Relaxed structures from a DFT study of Si in place of Hf paired with a vacancy of O at the 180° domain wall on (010) in polar orthorhombic (Pca21) Hf0.5Zr0.5O2

They can include metastable forms and reference structures, such as a clean host or a free molecule. Learned potentials proposed many of the starting structures, and made any amorphous part.

The defect with the wall at one place (Hf27O111SiZr28), relaxed in r2SCAN+rVV10:
167
Lattice="5.0629 5.2509 0 -5.0629 5.2509 0 0.001 0.0001 35.2089" pbc="T T T"
O -1.222 1.398 0.224
O -3.767 6.53 0.224
O 1.294 6.531 0.225
O -1.223 6.65 0.224
Hf 0.065 2.822 1.152
Zr -2.468 5.097 1.153
Zr 2.597 5.098 1.154
Hf 0.065 8.074 1.152
O -3.128 3.29 2.112
O 1.936 3.289 2.113
O -0.59 4.57 2.141
O -0.59 9.822 2.141
O -0.58 1.948 2.887
O -3.128 5.907 2.911
O 1.935 5.907 2.912
O -0.58 7.199 2.887
Zr -2.471 7.71 3.846
Zr 2.592 7.711 3.846
Hf 0.062 0.183 3.857
Hf 0.062 5.434 3.857
O -1.208 3.866 4.823
O -3.756 4.013 4.822
O 1.307 4.013 4.822
O -1.208 9.117 4.823
O 1.315 1.39 5.242
O -1.203 6.487 5.238
O 3.86 6.487 5.238
O 1.315 6.641 5.242
Hf 0.044 2.793 6.188
Zr -2.486 5.079 6.191
Zr 2.577 5.08 6.191
Hf 0.044 8.044 6.188
O 1.901 3.273 7.152
O -0.621 4.545 7.177
O 1.901 8.524 7.152
O -0.622 9.796 7.177
O -0.634 1.925 7.92
O -3.178 5.883 7.949
O 1.885 5.884 7.949
O -0.634 7.176 7.92
Hf 0.001 0.166 8.894
Hf 0.001 5.417 8.893
Zr -2.533 7.683 8.883
Zr 2.53 7.684 8.883
O 1.218 3.862 9.832
O -1.296 3.979 9.837
O 3.767 3.979 9.838
O 1.217 9.113 9.833
O 1.247 1.356 10.282
O -1.27 6.483 10.281
O 3.793 6.483 10.28
O 1.247 6.607 10.282
Hf -0.055 2.781 11.203
Zr 2.478 5.05 11.204
Zr -2.584 5.05 11.205
Hf -0.055 8.031 11.205
O -1.938 3.244 12.169
O 3.124 3.244 12.17
O 0.585 4.527 12.198
O 0.587 9.776 12.201
O 0.555 1.896 12.938
O 0.552 7.147 12.94
O -1.964 5.868 12.963
O 3.1 5.871 12.96
Hf -0.113 0.137 13.906
Hf -0.112 5.382 13.91
Zr -2.644 7.672 13.896
Zr 2.419 7.671 13.895
O 1.139 3.812 14.879
O -1.376 3.974 14.884
O 3.689 3.981 14.881
O 1.139 9.069 14.888
O 1.133 1.185 15.294
O 1.135 6.442 15.288
O -1.384 6.601 15.291
O 3.68 6.607 15.288
Zr -2.659 5.032 16.244
Zr 2.407 5.042 16.248
Hf -0.13 8.006 16.237
Hf -0.123 2.746 16.25
O -1.967 3.244 17.242
O 3.08 3.237 17.219
O 0.541 4.497 17.235
O 0.557 9.73 17.281
O 0.535 1.855 17.971
O -2.001 5.862 17.981
O 3.082 5.869 17.975
O 0.52 7.119 17.952
Hf -0.166 5.364 18.925
Zr -2.677 7.65 18.932
Zr 2.345 7.662 18.94
Hf 4.913 5.366 18.968
O 1.082 3.799 19.872
O -1.416 3.966 19.938
O 3.639 3.957 19.888
O 1.098 9.052 19.999
O 1.076 6.39 20.297
O -1.432 6.572 20.319
O 3.615 6.59 20.31
O 1.074 1.205 20.398
Hf -0.208 2.781 21.214
Zr 2.353 4.982 21.242
Hf -0.171 7.951 21.318
Zr -2.688 5.073 21.383
O 3.019 3.189 22.209
O -1.966 3.273 22.26
O 0.559 4.369 22.291
O 0.364 9.772 22.336
O 0.661 7.13 22.943
O 3.078 5.8 22.985
O -1.899 5.901 23.025
Si 4.655 5.415 23.55
Hf 0.071 5.423 24.003
Zr -2.436 7.708 24.102
Zr 2.594 7.724 24.074
O 4.022 4.197 24.714
O 1.37 3.915 24.882
O -1.156 4.055 24.947
O -3.618 3.771 25.073
O 1.331 6.464 25.324
O -1.109 6.692 25.313
O -1.241 1.477 25.442
O -3.616 6.696 25.513
Hf 0.105 2.837 26.313
Zr -2.506 5.134 26.291
Zr 2.679 5.166 26.303
Hf 0.124 8.101 26.322
O -1.744 8.599 27.178
O -4.323 4.611 27.327
O 0.813 4.59 27.301
O -1.726 3.383 27.351
O -1.759 5.995 28.012
O 0.781 7.215 27.996
O 0.721 1.989 28.074
O 3.29 5.955 28.065
Hf 0.072 0.227 29.032
Hf 0.069 5.456 28.981
Zr -2.465 7.762 28.965
Zr 2.621 7.764 29.006
O -3.738 3.901 29.98
O 1.325 3.903 29.979
O -1.185 4.075 29.994
O 3.865 4.054 29.955
O -1.197 1.43 30.408
O -3.73 6.54 30.395
O 1.306 6.52 30.377
O -1.206 6.694 30.363
Hf 0.062 2.845 31.343
Zr -2.474 5.125 31.344
Zr 2.58 5.118 31.337
Hf 0.05 8.082 31.331
O -1.818 3.313 32.307
O -4.367 4.596 32.322
O 0.707 4.593 32.336
O -1.82 8.562 32.297
O 0.695 1.966 33.076
O -1.82 5.936 33.097
O 3.232 5.928 33.101
O 0.694 7.217 33.068
Hf 0.04 0.205 34.04
Hf 0.044 5.46 34.047
Zr -2.488 7.734 34.032
Zr 2.575 7.731 34.03
O -1.19 3.911 34.986
O -3.74 4.02 34.991
O 1.324 4.021 34.995
O -1.19 9.161 34.986

The defect with the wall at one place (Hf27O111SiZr28), relaxed in r2SCAN+rVV10:
167
Lattice="5.0629 5.2509 0 -5.0629 5.2509 0 0.001 0.0001 35.2089" pbc="T T T"
O -1.186 1.357 0.232
O -3.731 6.484 0.23
O 1.332 6.484 0.231
O -1.185 6.608 0.232
Hf 0.117 2.782 1.153
Zr -2.416 5.051 1.153
Zr 2.646 5.051 1.154
Hf 0.117 8.032 1.154
O -3.062 3.245 2.12
O 2 3.245 2.119
O -0.523 4.528 2.148
O -0.525 9.777 2.151
O -0.493 1.897 2.887
O -3.038 5.872 2.91
O 2.026 5.869 2.913
O -0.49 7.148 2.889
Zr -2.357 7.672 3.845
Zr 2.706 7.673 3.846
Hf -4.888 5.389 3.856
Hf 0.174 5.383 3.86
O -1.077 3.813 4.829
O -3.627 3.982 4.831
O 1.438 3.975 4.834
O -1.077 9.07 4.838
O -1.071 1.187 5.244
O -1.073 6.443 5.238
O -3.618 6.608 5.237
O 1.446 6.602 5.241
Hf 0.185 2.747 6.2
Zr -2.345 5.043 6.198
Zr 2.721 5.033 6.193
Hf 0.192 8.007 6.186
O -3.018 3.238 7.168
O 2.029 3.245 7.191
O -0.478 4.498 7.185
O -0.495 9.731 7.231
O -0.473 1.857 7.921
O -3.019 5.871 7.924
O 2.063 5.863 7.931
O -0.458 7.12 7.902
Hf -4.85 5.367 8.918
Hf 0.229 5.366 8.874
Zr -2.283 7.663 8.889
Zr 2.739 7.651 8.882
O -1.019 3.801 9.821
O -3.576 3.958 9.838
O 1.479 3.967 9.887
O -1.035 9.053 9.949
O -1.014 6.391 10.247
O -1.011 1.206 10.348
O -3.552 6.591 10.259
O 1.494 6.574 10.269
Hf 0.271 2.782 11.162
Zr -2.29 4.983 11.192
Zr 2.75 5.075 11.333
Hf 0.233 7.953 11.268
O -2.956 3.19 12.158
O 2.029 3.274 12.209
O -0.497 4.367 12.241
O -0.301 9.773 12.286
O -3.015 5.8 12.935
O -0.598 7.131 12.893
O 1.96 5.903 12.974
Si -4.592 5.417 13.5
Hf -0.01 5.423 13.952
Zr -2.533 7.725 14.024
Zr 2.495 7.709 14.052
O -3.961 4.197 14.664
O -1.309 3.915 14.831
O 1.217 4.055 14.896
O -1.383 9.023 15.022
O -1.27 6.465 15.274
O 1.17 6.692 15.264
O 1.301 1.477 15.39
O -1.386 1.445 15.461
Zr 2.567 5.135 16.24
Hf -0.043 2.837 16.262
Zr -2.618 5.166 16.252
Hf -0.063 8.102 16.271
O 1.805 8.599 17.127
O 1.788 3.382 17.299
O -0.751 4.59 17.25
O 4.385 4.611 17.276
O -0.72 7.215 17.946
O -0.66 1.99 18.023
O -3.229 5.956 18.015
O 1.821 5.995 17.962
Hf -0.007 5.457 18.93
Zr 2.527 7.763 18.914
Hf -0.011 0.227 18.981
Zr -2.559 7.764 18.955
O -1.263 3.903 19.928
O -3.803 4.054 19.904
O 1.246 4.075 19.944
O -1.263 9.153 19.929
O -1.245 6.521 20.327
O 3.792 6.541 20.345
O 1.267 6.694 20.313
O 1.258 1.43 20.358
Hf 0 2.846 21.292
Zr -2.519 5.119 21.286
Zr 2.536 5.126 21.293
Hf 0.012 8.083 21.28
O -3.181 3.311 22.247
O 1.88 3.314 22.257
O -0.645 4.593 22.285
O 4.429 4.596 22.272
O -0.633 1.967 23.025
O 1.882 5.936 23.047
O -0.632 7.217 23.018
O -3.17 5.928 23.051
Hf 0.022 0.206 23.989
Hf 0.018 5.46 23.996
Zr -2.513 7.732 23.979
Zr 2.55 7.735 23.981
O 1.252 3.912 24.936
O -1.262 4.021 24.945
O 3.802 4.021 24.94
O 1.253 9.162 24.935
O 1.284 1.399 25.383
O -1.233 6.532 25.384
O 3.829 6.531 25.382
O 1.284 6.651 25.382
Hf -0.004 2.823 26.31
Zr -2.535 5.099 26.312
Zr 2.529 5.098 26.311
Hf -0.003 8.075 26.311
O -1.874 3.29 27.272
O 0.652 4.571 27.3
O -1.874 8.541 27.271
O 0.651 9.822 27.299
O 0.642 1.948 28.046
O 0.641 7.199 28.046
O -1.874 5.908 28.07
O 3.19 5.908 28.07
Hf -0.001 0.184 29.015
Hf 0 5.434 29.015
Zr -2.53 7.712 29.004
Zr 2.533 7.711 29.004
O 1.27 3.867 29.982
O -1.245 4.014 29.98
O 3.818 4.014 29.98
O 1.27 9.118 29.981
O -1.253 1.391 30.401
O -3.798 6.488 30.397
O 1.265 6.487 30.397
O -1.253 6.642 30.401
Hf 0.019 2.794 31.346
Zr -2.515 5.08 31.349
Zr 2.548 5.08 31.349
Hf 0.019 8.045 31.346
O -1.839 3.274 32.31
O -4.379 4.546 32.336
O 0.684 4.546 32.336
O -1.839 8.525 32.31
O 0.696 1.926 33.079
O -1.822 5.884 33.107
O 3.24 5.884 33.107
O 0.696 7.177 33.079
Zr -2.468 7.685 34.042
Zr 2.595 7.684 34.041
Hf 0.061 0.167 34.052
Hf 0.061 5.418 34.052
O -1.155 3.863 34.99
O -3.704 3.979 34.996
O 1.358 3.98 34.996
O -1.155 9.114 34.991

The defect with the wall at one place (Hf27O111SiZr28), relaxed in r2SCAN+rVV10:
167
Lattice="5.0629 5.2509 0 -5.0629 5.2509 0 0.001 0.0001 35.2089" pbc="T T T"
O -1.272 1.377 0.228
O -3.817 6.509 0.228
O 1.245 6.509 0.228
O -1.272 6.628 0.228
Hf 0.015 2.802 1.156
Zr -2.516 5.077 1.157
Zr 2.546 5.077 1.157
Hf 0.015 8.052 1.156
O 1.886 3.268 2.117
O -0.64 4.549 2.145
O 1.886 8.519 2.117
O -0.64 9.8 2.145
O -0.63 1.927 2.892
O -3.177 5.886 2.916
O 1.885 5.886 2.916
O -0.63 7.178 2.891
Zr -2.521 7.689 3.85
Zr 2.542 7.689 3.85
Hf 0.012 0.161 3.861
Hf 0.012 5.413 3.861
O -1.258 3.846 4.827
O -3.806 3.992 4.826
O 1.257 3.992 4.825
O -1.258 9.096 4.827
O 1.265 1.369 5.246
O -1.253 6.465 5.243
O 3.81 6.466 5.242
O 1.265 6.62 5.247
Hf -0.006 2.773 6.191
Zr -2.536 5.059 6.195
Zr 2.527 5.058 6.195
Hf -0.007 8.023 6.193
O 1.852 3.251 7.154
O -0.672 4.524 7.183
O 1.85 8.504 7.157
O -0.671 9.776 7.18
O -0.685 1.904 7.922
O -0.683 7.155 7.926
O -3.229 5.863 7.953
O 1.836 5.862 7.953
Hf -0.05 0.148 8.895
Hf -0.047 5.393 8.9
Zr -2.584 7.662 8.888
Zr 2.48 7.663 8.887
O 1.167 3.837 9.831
O -1.346 3.953 9.844
O 3.718 3.961 9.839
O 1.166 9.096 9.839
O 1.196 1.331 10.29
O -1.321 6.46 10.285
O 3.743 6.465 10.282
O 1.196 6.59 10.286
Hf -0.103 2.756 11.214
Zr -2.636 5.024 11.205
Zr 2.429 5.033 11.211
Hf -0.11 8.017 11.2
O -1.984 3.224 12.183
O 3.063 3.218 12.161
O 0.527 4.516 12.179
O 0.541 9.749 12.224
O 0.495 7.138 12.94
O 0.511 1.872 12.957
O -2.025 5.845 12.966
O 3.058 5.854 12.959
Hf -0.165 5.37 13.89
Hf 4.914 5.368 13.933
Zr -2.676 7.645 13.897
Zr 2.347 7.657 13.905
O 1.085 3.806 14.829
O 3.643 3.949 14.844
O -1.413 3.958 14.894
O 1.101 9.059 14.957
O 1.081 6.394 15.265
O -1.426 6.567 15.288
O 3.62 6.583 15.278
O 1.079 1.21 15.365
Hf -0.205 2.782 16.172
Zr 2.358 4.979 16.202
Zr -2.684 5.073 16.345
Hf -0.165 7.953 16.279
O 3.021 3.188 17.168
O -1.964 3.272 17.218
O 0.561 4.368 17.25
O 0.362 9.775 17.295
O 3.075 5.796 17.949
O 0.66 7.133 17.907
O -1.898 5.901 17.988
Si 4.654 5.417 18.511
Hf 0.076 5.422 18.963
Zr 2.599 7.723 19.035
Zr -2.428 7.708 19.063
O 4.026 4.196 19.675
O 1.375 3.914 19.842
O -1.151 4.054 19.908
O -3.613 3.771 20.034
O 1.335 6.463 20.285
O -1.104 6.691 20.276
O -1.236 1.476 20.402
O -3.61 6.696 20.471
Hf 0.109 2.836 21.273
Zr -2.501 5.135 21.251
Zr 2.683 5.165 21.264
Hf 0.13 8.1 21.283
O -1.737 8.6 22.14
O -1.719 3.384 22.314
O -4.316 4.609 22.289
O 0.82 4.587 22.264
O 0.727 1.988 23.033
O -1.754 5.995 22.972
O 3.296 5.956 23.025
O 0.787 7.213 22.956
Hf 0.07 5.455 23.941
Zr -2.464 7.763 23.925
Hf 0.074 0.225 23.992
Zr 2.623 7.765 23.966
O -3.736 3.896 24.947
O 1.327 3.897 24.946
O 3.866 4.059 24.923
O -1.183 4.08 24.963
O 1.308 6.512 25.334
O -1.204 6.701 25.321
O -1.195 1.437 25.366
O -3.728 6.533 25.353
Hf 0.068 2.841 26.308
Zr -2.47 5.128 26.309
Zr 2.585 5.122 26.301
Hf 0.055 8.078 26.296
O -1.784 3.33 27.295
O -4.333 4.576 27.31
O 0.741 4.573 27.324
O -1.787 8.578 27.284
O 0.717 1.945 28.018
O 3.255 5.947 28.042
O -1.796 5.956 28.038
O 0.717 7.196 28.011
Hf 0.024 0.195 29.003
Hf 0.028 5.449 29.01
Zr -2.505 7.743 28.994
Zr 2.558 7.739 28.992
O 1.276 3.878 29.985
O -1.239 4.047 29.981
O 3.823 4.045 29.98
O 1.274 9.129 29.981
O -1.25 1.415 30.389
O -3.794 6.506 30.387
O 1.267 6.507 30.389
O -1.25 6.668 30.388
Hf 0.005 2.817 31.342
Zr -2.527 5.101 31.343
Zr 2.537 5.101 31.344
Hf 0.006 8.07 31.342
O -1.869 3.291 32.307
O 0.654 4.573 32.335
O -1.868 8.543 32.307
O 0.653 9.824 32.334
O 0.646 1.944 33.076
O -1.873 5.911 33.102
O 3.189 5.911 33.103
O 0.646 7.196 33.076
Hf -0.007 0.186 34.047
Hf -0.007 5.437 34.047
Zr -2.537 7.711 34.035
Zr 2.525 7.711 34.035
O -1.24 3.89 34.99
O -3.789 3.999 34.997
O 1.274 3.999 34.997
O -1.24 9.141 34.99

The defect with the wall at one place (Hf27O111SiZr28), relaxed in r2SCAN+rVV10:
167
Lattice="5.0629 5.2509 0 -5.0629 5.2509 0 0.001 0.0001 35.2089" pbc="T T T"
O -1.272 1.378 0.227
O -3.818 6.511 0.228
O 1.245 6.51 0.228
O -1.273 6.629 0.227
Hf 0.014 2.802 1.156
Zr -2.517 5.078 1.158
Zr 2.546 5.078 1.158
Hf 0.014 8.053 1.156
O 1.882 3.271 2.119
O -0.643 4.549 2.147
O 1.882 8.522 2.119
O -0.643 9.8 2.147
O -0.632 1.927 2.89
O -3.18 5.889 2.914
O 1.883 5.889 2.914
O -0.633 7.178 2.889
Zr -2.521 7.693 3.85
Zr 2.542 7.693 3.85
Hf 0.013 0.163 3.861
Hf 0.013 5.414 3.861
O -1.258 3.843 4.833
O -3.805 3.999 4.832
O 1.257 3.999 4.832
O -1.258 9.094 4.832
O 1.265 1.379 5.242
O -1.253 6.461 5.238
O 3.81 6.461 5.239
O 1.265 6.63 5.242
Hf -0.011 2.771 6.196
Zr -2.54 5.065 6.199
Zr 2.523 5.065 6.199
Hf -0.012 8.022 6.196
O 1.821 3.27 7.179
O -0.703 4.509 7.207
O 1.82 8.522 7.179
O -0.702 9.761 7.204
O -0.704 1.889 7.907
O -3.251 5.884 7.934
O 1.813 5.883 7.933
O -0.706 7.139 7.906
Hf -0.035 0.139 8.899
Hf -0.035 5.389 8.901
Zr -2.569 7.673 8.889
Zr 2.496 7.675 8.888
O -1.306 3.819 9.875
O 1.211 3.98 9.871
O -1.3 9.072 9.868
O 1.215 9.232 9.873
O 1.222 1.352 10.286
O -1.298 6.442 10.276
O 3.767 6.444 10.278
O 1.221 6.611 10.278
Hf -0.05 2.749 11.241
Zr -2.583 5.041 11.239
Zr 2.485 5.041 11.237
Hf -0.052 8.009 11.229
O 1.814 3.228 12.191
O -0.726 4.501 12.216
O 4.354 4.517 12.222
O 1.79 8.497 12.216
O -0.727 1.888 12.977
O -3.273 5.839 13.018
O 1.776 5.859 12.971
O -0.742 7.138 12.951
Hf -0.104 5.391 13.917
Zr -2.628 7.638 13.932
Zr 2.416 7.647 13.941
Hf -0.085 0.116 13.951
O 1.109 3.826 14.822
O 3.669 3.932 14.843
O -1.386 3.94 14.888
O 1.128 9.082 14.953
O -1.369 6.432 15.316
O 3.686 6.436 15.312
O 1.14 6.545 15.301
O 1.144 1.34 15.394
Hf -0.191 2.789 16.176
Zr 2.381 4.967 16.201
Zr -2.665 5.067 16.349
Hf -0.144 7.965 16.283
O -1.982 3.248 17.2
O 3.016 3.171 17.153
O 0.546 4.384 17.235
O 0.352 9.795 17.283
O 0.623 7.156 17.942
O 3.037 5.777 17.974
O -1.919 5.884 18.016
Si 4.637 5.425 18.511
Hf 0.082 5.421 18.969
Zr 2.602 7.718 19.04
Zr -2.411 7.704 19.067
O 4.034 4.189 19.674
O 1.382 3.91 19.836
O -1.144 4.045 19.905
O -3.606 3.768 20.036
O 1.342 6.462 20.293
O -1.097 6.681 20.289
O -1.231 1.468 20.407
O -3.605 6.694 20.464
Hf 0.115 2.832 21.271
Zr -2.495 5.131 21.25
Zr 2.688 5.16 21.267
Hf 0.137 8.098 21.285
O -1.733 8.595 22.14
O -1.716 3.38 22.312
O -4.313 4.607 22.289
O 0.822 4.584 22.262
O 0.732 1.984 23.031
O -1.753 5.99 22.975
O 3.298 5.952 23.027
O 0.79 7.211 22.959
Hf 0.073 5.452 23.941
Zr -2.459 7.759 23.926
Hf 0.078 0.223 23.993
Zr 2.627 7.762 23.967
O -3.733 3.894 24.947
O 1.33 3.895 24.945
O 3.87 4.056 24.923
O -1.179 4.077 24.963
O 1.312 6.51 25.335
O -1.2 6.697 25.322
O -1.19 1.435 25.366
O -3.725 6.531 25.352
Hf 0.071 2.84 26.308
Zr -2.466 5.126 26.31
Zr 2.589 5.119 26.301
Hf 0.059 8.076 26.296
O -1.781 3.328 27.295
O -4.33 4.574 27.31
O 0.744 4.572 27.323
O -1.785 8.576 27.283
O 0.72 1.943 28.018
O 3.258 5.946 28.042
O -1.794 5.954 28.038
O 0.719 7.194 28.011
Hf 0.026 0.194 29.003
Hf 0.03 5.447 29.01
Zr -2.503 7.742 28.994
Zr 2.56 7.738 28.993
O 1.277 3.877 29.985
O -1.238 4.047 29.981
O 3.824 4.044 29.979
O 1.276 9.128 29.981
O -1.248 1.415 30.389
O -3.793 6.506 30.386
O 1.269 6.506 30.389
O -1.248 6.667 30.388
Hf 0.006 2.817 31.342
Zr -2.526 5.1 31.343
Zr 2.538 5.1 31.345
Hf 0.007 8.069 31.342
O -1.868 3.291 32.306
O -4.409 4.573 32.333
O 0.654 4.573 32.334
O -1.867 8.542 32.306
O 0.647 1.944 33.075
O -1.873 5.912 33.101
O 3.19 5.911 33.102
O 0.646 7.196 33.075
Hf -0.007 0.186 34.047
Hf -0.007 5.437 34.046
Zr -2.537 7.712 34.035
Zr 2.525 7.712 34.035
O -1.24 3.89 34.99
O -3.789 4 34.997
O 1.274 4 34.997
O -1.24 9.141 34.99

The defect with the wall at one place (Hf27O111SiZr28), relaxed in r2SCAN+rVV10:
167
Lattice="5.0629 5.2509 0 -5.0629 5.2509 0 0.001 0.0001 35.2089" pbc="T T T"
O -1.234 1.377 0.227
O -3.78 6.504 0.226
O 1.283 6.504 0.226
O -1.234 6.628 0.227
Hf 0.068 2.801 1.148
Zr -2.465 5.071 1.148
Zr 2.597 5.071 1.148
Hf 0.068 8.052 1.148
O -3.112 3.265 2.114
O 1.95 3.265 2.114
O -0.574 4.547 2.144
O -0.575 9.798 2.144
O -0.542 1.917 2.884
O -3.088 5.889 2.906
O 1.974 5.889 2.906
O -0.542 7.168 2.884
Zr -2.409 7.691 3.84
Zr 2.653 7.691 3.84
Hf 0.122 0.154 3.852
Hf 0.122 5.405 3.852
O -1.131 3.834 4.828
O -3.679 3.997 4.826
O 1.383 3.997 4.826
O -1.131 9.085 4.829
O -1.125 1.207 5.233
O -1.125 6.458 5.233
O -3.67 6.623 5.235
O 1.393 6.623 5.235
Hf 0.133 2.769 6.186
Zr -2.397 5.056 6.188
Zr 2.665 5.057 6.189
Hf 0.133 8.019 6.187
O -3.084 3.262 7.175
O 1.978 3.262 7.174
O -0.543 4.506 7.201
O -0.545 9.756 7.204
O -0.523 1.877 7.898
O -3.067 5.885 7.923
O 1.998 5.881 7.926
O -0.521 7.128 7.9
Hf -4.894 5.382 8.887
Hf 0.168 5.376 8.891
Zr -2.363 7.674 8.876
Zr 2.7 7.674 8.877
O -1.08 3.803 9.867
O -3.631 3.985 9.869
O 1.434 3.979 9.873
O -1.08 9.06 9.876
O -1.073 1.179 10.273
O -1.075 6.435 10.267
O -3.62 6.609 10.266
O 1.444 6.604 10.269
Hf 0.181 2.742 11.234
Zr -2.349 5.04 11.232
Zr 2.718 5.032 11.228
Hf 0.189 8.002 11.222
O -3.024 3.235 12.204
O 2.021 3.243 12.227
O -0.488 4.492 12.221
O -0.5 9.729 12.264
O -0.47 7.115 12.935
O -0.481 1.854 12.956
O -3.03 5.867 12.957
O 2.053 5.862 12.962
Hf 0.218 5.362 13.906
Zr 2.733 7.649 13.917
Zr -2.296 7.657 13.922
Hf -4.86 5.361 13.953
O -1.028 3.801 14.861
O -3.585 3.954 14.87
O 1.467 3.964 14.92
O -1.047 9.048 14.971
O -1.024 6.386 15.282
O -3.563 6.585 15.296
O 1.487 6.564 15.3
O -1.021 1.203 15.383
Hf 0.262 2.783 16.195
Zr -2.304 4.984 16.239
Hf 0.223 7.942 16.286
Zr 2.741 5.067 16.366
O -2.949 3.173 17.171
O 2.031 3.261 17.228
O -0.505 4.362 17.292
O -0.294 9.759 17.281
O -0.613 7.125 17.92
O -3.046 5.784 17.99
O 1.944 5.897 18.015
Si -4.625 5.366 18.537
Hf -0.011 5.446 18.993
Zr -2.534 7.749 19.064
Zr 2.511 7.717 19.065
O 1.089 9.326 19.663
O 1.164 3.94 19.872
O -1.356 4.039 19.875
O 3.663 3.966 19.937
O -1.256 6.531 20.336
O 1.184 6.729 20.308
O -1.38 1.432 20.452
O 1.319 1.488 20.453
Hf -0.071 2.82 21.275
Zr 2.503 5.146 21.255
Zr -2.613 5.166 21.284
Hf -0.099 8.182 21.254
O -1.977 3.367 22.242
O 0.594 4.618 22.236
O 0.584 9.88 22.222
O 3.164 3.357 22.282
O 0.547 2.001 23.037
O 3.111 5.944 23.041
O -1.949 5.972 23.015
O 0.564 7.247 22.979
Hf -0.071 5.482 23.944
Hf -0.084 0.227 23.979
Zr -2.608 7.766 23.983
Zr 2.45 7.754 23.954
O 1.19 3.912 24.945
O -1.323 4.068 24.936
O 1.185 9.162 24.932
O 3.738 4.068 24.961
O 1.181 6.527 25.342
O -1.334 6.696 25.348
O 1.184 1.272 25.359
O -1.331 1.439 25.357
Hf -0.061 2.837 26.304
Zr -2.588 5.126 26.305
Zr 2.465 5.134 26.312
Hf -0.058 8.087 26.305
O -1.895 3.33 27.285
O 3.169 3.332 27.292
O 0.628 4.573 27.317
O 0.635 9.821 27.315
O 0.626 1.953 28.018
O -1.886 5.946 28.041
O 3.175 5.945 28.047
O 0.633 7.2 28.015
Hf -0.04 0.2 29.007
Hf -0.041 5.452 29.01
Zr -2.572 7.737 28.996
Zr 2.493 7.737 28.998
O 1.225 3.882 29.982
O -1.29 4.042 29.98
O 3.774 4.042 29.981
O 1.226 9.132 29.982
O -1.298 1.417 30.392
O -3.844 6.503 30.387
O 1.219 6.505 30.388
O -1.299 6.668 30.39
Hf -0.027 2.814 31.343
Zr -2.561 5.102 31.346
Zr 2.502 5.102 31.345
Hf -0.028 8.066 31.343
O -1.883 3.295 32.308
O 0.639 4.566 32.333
O -1.884 8.546 32.308
O 0.64 9.817 32.334
O 0.652 1.945 33.073
O -1.867 5.906 33.102
O 3.196 5.906 33.102
O 0.652 7.196 33.074
Hf 0.014 0.187 34.047
Hf 0.014 5.438 34.047
Zr -2.515 7.705 34.037
Zr 2.548 7.705 34.037
O -1.203 3.884 34.986
O -3.753 3.999 34.992
O 1.31 3.999 34.992
O -1.203 9.135 34.987
